Relaxed structures from a DFT study of these cases:
- tricarbonyl(trimethylenemethane)ruthenium adsorbed on a full inhibitor layer of pivalic acid (bound by tBuCOOH → C5H9O2* + ½ H2; 3.8 per nm²) on bare Ru(0001)
- the reaction Ru(tmm)(CO)3 → C7H5O3Ru* + H* (by C-H scission; Ru(tmm)(CO)3 = tricarbonyl(trimethylenemethane)ruthenium) at a full inhibitor layer of pivalic acid (bound by tBuCOOH → C5H9O2* + ½ H2; 3.8 per nm²) on bare Ru(0001)
- the reaction [C5H9O2]* + Ru(tmm)(CO)3 → [C5H9O2]Ru(tmm)(CO)2* + CO (Ru(tmm)(CO)3 = tricarbonyl(trimethylenemethane)ruthenium) at a full inhibitor layer of pivalic acid (bound by tBuCOOH → C5H9O2* + ½ H2; 3.8 per nm²) on bare Ru(0001)
- tricarbonyl(trimethylenemethane)ruthenium adsorbed on a full inhibitor layer of pivalic acid (bound by tBuCOOH → C5H9O2* + ½ H2; 3.8 per nm²), less one molecule per cell, on bare Ru(0001)
- the reaction Ru(tmm)(CO)3 → C7H5O3Ru* + H* (by C-H scission; Ru(tmm)(CO)3 = tricarbonyl(trimethylenemethane)ruthenium) at a full inhibitor layer of pivalic acid (bound by tBuCOOH → C5H9O2* + ½ H2; 3.8 per nm²), less one molecule per cell, on bare Ru(0001)
- the reaction Ru(tmm)(CO)3 → Ru(tmm)(CO)2* + CO* (Ru(tmm)(CO)3 = tricarbonyl(trimethylenemethane)ruthenium) at a full inhibitor layer of pivalic acid (bound by tBuCOOH → C5H9O2* + ½ H2; 3.8 per nm²), less one molecule per cell, on bare Ru(0001)
- the reaction Ru(tmm)(CO)3 → Ru(tmm)(CO)3* (between the inhibitors; Ru(tmm)(CO)3 = tricarbonyl(trimethylenemethane)ruthenium) at a full inhibitor layer of pivalic acid (bound by tBuCOOH → C5H9O2* + ½ H2; 3.8 per nm²), less one molecule per cell, on bare Ru(0001)
- the reaction [C5H9O2]* + Ru(tmm)(CO)3 → [C5H9O2]Ru(tmm)(CO)2* + CO (Ru(tmm)(CO)3 = tricarbonyl(trimethylenemethane)ruthenium) at a full inhibitor layer of pivalic acid (bound by tBuCOOH → C5H9O2* + ½ H2; 3.8 per nm²), less one molecule per cell, on bare Ru(0001)

They can include metastable forms and reference structures, such as a clean host or a free molecule. Learned potentials proposed many of the starting structures, and made any amorphous part.

A slab (C25H45O10Ru100), relaxed in r2SCAN+rVV10 with the first 50 atoms held:
180
Lattice="13.485 0 0 -6.7425 11.6784 0 0 0 25" pbc="T T F"
Ru 0 1.557 6
Ru 2.697 1.557 6
Ru 5.394 1.557 6
Ru 8.091 1.557 6
Ru 10.788 1.557 6
Ru -1.349 3.893 6
Ru 1.348 3.893 6
Ru 4.045 3.893 6
Ru 6.742 3.893 6
Ru 9.439 3.893 6
Ru -2.697 6.229 6
Ru 0 6.229 6
Ru 2.697 6.229 6
Ru 5.394 6.229 6
Ru 8.091 6.229 6
Ru -4.046 8.564 6
Ru -1.349 8.564 6
Ru 1.348 8.564 6
Ru 4.045 8.564 6
Ru 6.742 8.564 6
Ru -5.394 10.9 6
Ru -2.697 10.9 6
Ru 0 10.9 6
Ru 2.697 10.9 6
Ru 5.394 10.9 6
Ru 1.348 0.779 8.126
Ru 4.045 0.779 8.126
Ru 6.742 0.779 8.126
Ru 9.439 0.779 8.126
Ru 12.136 0.779 8.126
Ru 0 3.114 8.126
Ru 2.697 3.114 8.126
Ru 5.394 3.114 8.126
Ru 8.091 3.114 8.126
Ru 10.788 3.114 8.126
Ru -1.349 5.45 8.126
Ru 1.348 5.45 8.126
Ru 4.045 5.45 8.126
Ru 6.742 5.45 8.126
Ru 9.439 5.45 8.126
Ru -2.697 7.786 8.126
Ru 0 7.786 8.126
Ru 2.697 7.786 8.126
Ru 5.394 7.786 8.126
Ru 8.091 7.786 8.126
Ru -4.046 10.121 8.126
Ru -1.349 10.121 8.126
Ru 1.348 10.121 8.126
Ru 4.045 10.121 8.126
Ru 6.742 10.121 8.126
Ru 8.086 1.544 10.243
Ru -0.001 1.564 10.246
Ru 10.796 1.551 10.248
Ru 9.453 3.897 10.241
Ru -2.69 6.233 10.245
Ru -0.004 6.223 10.248
Ru 6.743 8.562 10.243
Ru 2.697 1.549 10.258
Ru 5.396 1.553 10.267
Ru -1.345 3.9 10.253
Ru 1.35 3.892 10.262
Ru 4.045 3.891 10.253
Ru 6.742 3.912 10.269
Ru 2.7 6.228 10.255
Ru 5.39 6.226 10.252
Ru 8.087 6.233 10.262
Ru -4.044 8.569 10.261
Ru -1.353 8.567 10.251
Ru 1.347 8.565 10.261
Ru 4.043 8.567 10.261
Ru -5.388 10.902 10.255
Ru -2.707 10.902 10.279
Ru 0.006 10.898 10.27
Ru 2.686 10.893 10.279
Ru 5.387 10.895 10.25
Ru 6.743 0.75 12.292
Ru 1.322 0.781 12.319
Ru 4.077 0.82 12.349
Ru 9.455 0.798 12.305
Ru 12.15 0.76 12.274
Ru -0.002 3.138 12.293
Ru 2.654 3.143 12.286
Ru 5.418 3.111 12.294
Ru 8.106 3.094 12.255
Ru 10.784 3.081 12.294
Ru -1.34 5.434 12.289
Ru 1.353 5.428 12.292
Ru 4.012 5.461 12.3
Ru 6.751 5.489 12.343
Ru 9.445 5.454 12.307
Ru -2.703 7.795 12.285
Ru -0.004 7.768 12.299
Ru 2.737 7.758 12.288
Ru 5.369 7.8 12.299
Ru 8.091 7.811 12.279
Ru -1.375 10.123 12.291
Ru 4.067 10.103 12.303
Ru 6.701 10.085 12.279
Ru -4.059 10.126 12.373
Ru 1.325 10.08 12.382
O 9.751 2.261 13.982
O 1.149 0.512 14.375
O 3.968 1.33 14.429
O 5.542 2.923 14.351
O 9.247 5.272 14.358
O 7.032 5.61 14.445
O 0.062 7.777 14.352
O 1.074 9.77 14.513
O -4.341 10.332 14.476
H 3.15 11.106 14.721
C 4.571 2.327 14.918
H 7.858 0.623 15.015
C 8.175 5.535 14.981
C 0.486 8.77 15.015
C -5.139 11.177 14.983
C 10.37 2.121 15.163
H 6.042 10.021 15.197
H 3.066 4.577 15.278
O 11.413 2.686 15.405
H 4.77 4.924 15.617
H 7.285 8.836 15.576
H 4.633 11.524 15.601
C 3.551 11.443 15.682
H 7.811 2.186 15.828
C 8.171 1.161 15.914
H -4.389 7.835 15.85
H 2.025 2.42 16.002
C 3.876 4.43 16
H -1.97 9.074 15.987
C 6.75 9.7 15.968
C 9.694 1.123 16.096
H -3.131 6.637 16.135
H -0.404 0.846 16.215
C 4.117 2.931 16.243
H -1.056 10.571 16.237
C -5.76 10.835 16.343
H -0.883 6.816 16.411
H 3.324 10.676 16.422
C 8.355 5.866 16.459
H 6.522 7.041 16.533
C 9.39 7.002 16.491
C 0.128 8.748 16.5
C -1.188 9.544 16.59
C 2.836 2.274 16.716
H 9.878 4.339 16.717
H 7.671 0.704 16.769
H 2.984 1.202 16.838
H 6.176 9.398 16.848
H 6.161 3.182 16.928
H 3.579 4.905 16.939
H 0.816 6.719 16.868
H -4.049 9.609 16.881
C 0.189 0.31 16.954
C -0.095 7.311 16.976
C 7.039 6.276 17.109
H 1.347 10.442 17.073
H 8.246 3.825 17.197
C 8.948 4.66 17.186
H 6.368 5.423 17.2
C 5.232 2.731 17.273
H 2.157 8.884 17.263
C -4.725 10.322 17.341
H 0.841 1.034 17.437
C 1.202 9.405 17.357
C 10.087 1.398 17.548
H 5.411 1.669 17.458
H -3.984 7.37 17.513
H 11.169 1.474 17.648
H -1.526 9.574 17.63
H 2.537 2.697 17.678
H 6.262 11.587 17.718
H -4.132 11.14 17.753
H 9.648 2.321 17.921
H -0.372 7.324 18.032
H 7.235 6.663 18.112
H 9.732 0.576 18.175
H 4.946 3.2 18.218
H 9.157 4.931 18.225
H -5.236 9.831 18.174
H 0.899 9.373 18.406

A slab (C31H51O12Ru101), relaxed in r2SCAN+rVV10 with the first 50 atoms held:
195
Lattice="13.485 0 0 -6.7425 11.6784 0 0 0 30" pbc="T T F"
Ru 0 1.557 6
Ru 2.697 1.557 6
Ru 5.394 1.557 6
Ru 8.091 1.557 6
Ru 10.788 1.557 6
Ru -1.349 3.893 6
Ru 1.348 3.893 6
Ru 4.045 3.893 6
Ru 6.742 3.893 6
Ru 9.439 3.893 6
Ru -2.697 6.229 6
Ru 0 6.229 6
Ru 2.697 6.229 6
Ru 5.394 6.229 6
Ru 8.091 6.229 6
Ru -4.046 8.564 6
Ru -1.349 8.564 6
Ru 1.348 8.564 6
Ru 4.045 8.564 6
Ru 6.742 8.564 6
Ru -5.394 10.9 6
Ru -2.697 10.9 6
Ru 0 10.9 6
Ru 2.697 10.9 6
Ru 5.394 10.9 6
Ru 1.348 0.779 8.126
Ru 4.045 0.779 8.126
Ru 6.742 0.779 8.126
Ru 9.439 0.779 8.126
Ru 12.136 0.779 8.126
Ru 0 3.114 8.126
Ru 2.697 3.114 8.126
Ru 5.394 3.114 8.126
Ru 8.091 3.114 8.126
Ru 10.788 3.114 8.126
Ru -1.349 5.45 8.126
Ru 1.348 5.45 8.126
Ru 4.045 5.45 8.126
Ru 6.742 5.45 8.126
Ru 9.439 5.45 8.126
Ru -2.697 7.786 8.126
Ru 0 7.786 8.126
Ru 2.697 7.786 8.126
Ru 5.394 7.786 8.126
Ru 8.091 7.786 8.126
Ru -4.046 10.121 8.126
Ru -1.349 10.121 8.126
Ru 1.348 10.121 8.126
Ru 4.045 10.121 8.126
Ru 6.742 10.121 8.126
Ru 5.394 1.553 10.242
Ru 8.085 1.552 10.24
Ru 1.351 3.883 10.229
Ru 4.046 3.898 10.248
Ru 6.747 3.907 10.241
Ru 0.003 6.219 10.249
Ru 2.701 6.228 10.245
Ru 5.397 6.232 10.237
Ru 8.089 6.235 10.246
Ru 6.735 8.568 10.245
Ru -0.005 1.561 10.263
Ru 2.693 1.557 10.259
Ru 10.788 1.557 10.264
Ru -1.348 3.893 10.255
Ru 9.451 3.888 10.261
Ru -2.687 6.235 10.27
Ru -4.041 8.571 10.275
Ru -1.365 8.568 10.275
Ru 1.355 8.575 10.25
Ru 4.041 8.567 10.259
Ru -5.389 10.902 10.261
Ru -2.702 10.9 10.279
Ru 0.003 10.906 10.282
Ru 2.698 10.9 10.261
Ru 5.392 10.901 10.26
Ru 12.132 0.747 12.28
Ru 1.331 0.775 12.334
Ru 4.05 0.822 12.32
Ru 6.706 0.838 12.304
Ru 9.448 0.777 12.3
Ru 0.045 3.122 12.288
Ru 2.702 3.139 12.275
Ru 5.428 3.129 12.279
Ru 8.099 3.148 12.254
Ru 10.807 3.091 12.347
Ru 9.43 5.414 12.268
Ru -1.317 5.468 12.331
Ru 1.39 5.477 12.349
Ru 4.079 5.462 12.284
Ru 6.739 5.453 12.276
Ru -0.004 7.776 12.254
Ru 2.734 7.777 12.285
Ru 5.37 7.79 12.292
Ru 8.068 7.77 12.297
Ru -4.068 10.144 12.335
Ru -1.325 10.115 12.333
Ru 1.357 10.106 12.333
Ru 4.07 10.106 12.297
Ru 6.69 10.109 12.279
Ru -2.739 7.766 12.368
O 6.183 2.062 14.2
H 9.374 0.567 14.265
O 1.283 0.526 14.421
C 1.553 6.125 14.399
O 8.109 7.525 14.357
O 1.165 9.945 14.422
O -1.078 10.025 14.413
O -4.257 10.31 14.404
O 4.152 1.174 14.466
O 11.115 2.896 14.461
C 0.495 5.147 14.49
C -0.896 5.603 14.482
O -3.144 7.472 14.502
H 1.265 7.154 14.639
H 8.579 2.164 14.705
H 0.064 2.98 14.656
H -1.663 4.897 14.803
H 2.507 5.864 14.845
H -1.067 6.631 14.785
C 5.085 1.911 14.864
C 0.762 3.784 14.935
H 3.795 4.208 14.894
H 9.703 4.764 14.91
H 1.796 3.462 14.988
C 9.188 7.249 14.964
C 0.037 9.918 14.998
C -4.98 11.172 14.981
H 11.572 0.161 15.113
C 8.981 1.224 15.082
H 5.49 4.628 15.107
H 7.944 4.867 15.067
H 6.118 10.346 15.438
H 8.16 0.639 15.492
C 4.62 4.203 15.613
C 8.887 4.974 15.61
C 10.999 2.569 15.668
H 7.168 8.962 15.671
C 11.015 0.184 16.057
C 10.103 1.415 16.089
C 4.907 2.778 16.121
C 6.833 9.891 16.122
H 3.687 10.942 16.1
C 9.01 6.38 16.222
H 6.856 6.688 16.319
H -1.839 8.628 16.333
H 2.814 2.264 16.352
H 7.049 2.994 16.353
H 8.926 4.229 16.406
C -5.459 10.832 16.392
H 4.355 4.841 16.461
H -0.401 7.622 16.537
C -0.001 9.754 16.517
H 0.219 1.049 16.57
O 11.662 3.12 16.596
H 1.91 8.722 16.644
H -4.011 9.234 16.619
H -1.621 11.183 16.607
H -2.35 6.232 16.669
Ru -0.203 4.431 16.766
C -0.882 8.553 16.843
H 6.722 0.208 16.873
H 11.718 0.199 16.885
C 3.727 2.289 16.945
C 6.171 2.849 16.976
C 7.719 6.675 16.985
H 1.999 10.45 16.972
C 1.389 9.56 17.105
H 6.316 9.669 17.06
C -0.65 11.021 17.074
C 0.832 0.381 17.173
C 1.138 5.593 17.236
C -3.295 6.414 17.183
C -4.388 10.088 17.18
H 3.906 1.282 17.326
H -3.544 10.74 17.409
H 1.685 0.945 17.54
C 9.562 1.622 17.507
H 7.77 7.629 17.508
H 6.306 1.956 17.583
H 8.922 2.502 17.577
O 1.999 6.271 17.601
H 6.091 3.7 17.657
H 7.57 5.89 17.731
H -3.224 7.374 17.695
H 8.973 0.755 17.809
H 3.572 2.953 17.798
H 10.057 5.636 17.938
H -1.045 8.498 17.922
H 0.254 0.068 18.046
H -4.806 9.738 18.128
H 10.385 1.746 18.21
C 0.388 3.467 18.196
H 1.306 9.361 18.176
H -0.777 10.937 18.157
O 0.808 2.894 19.104
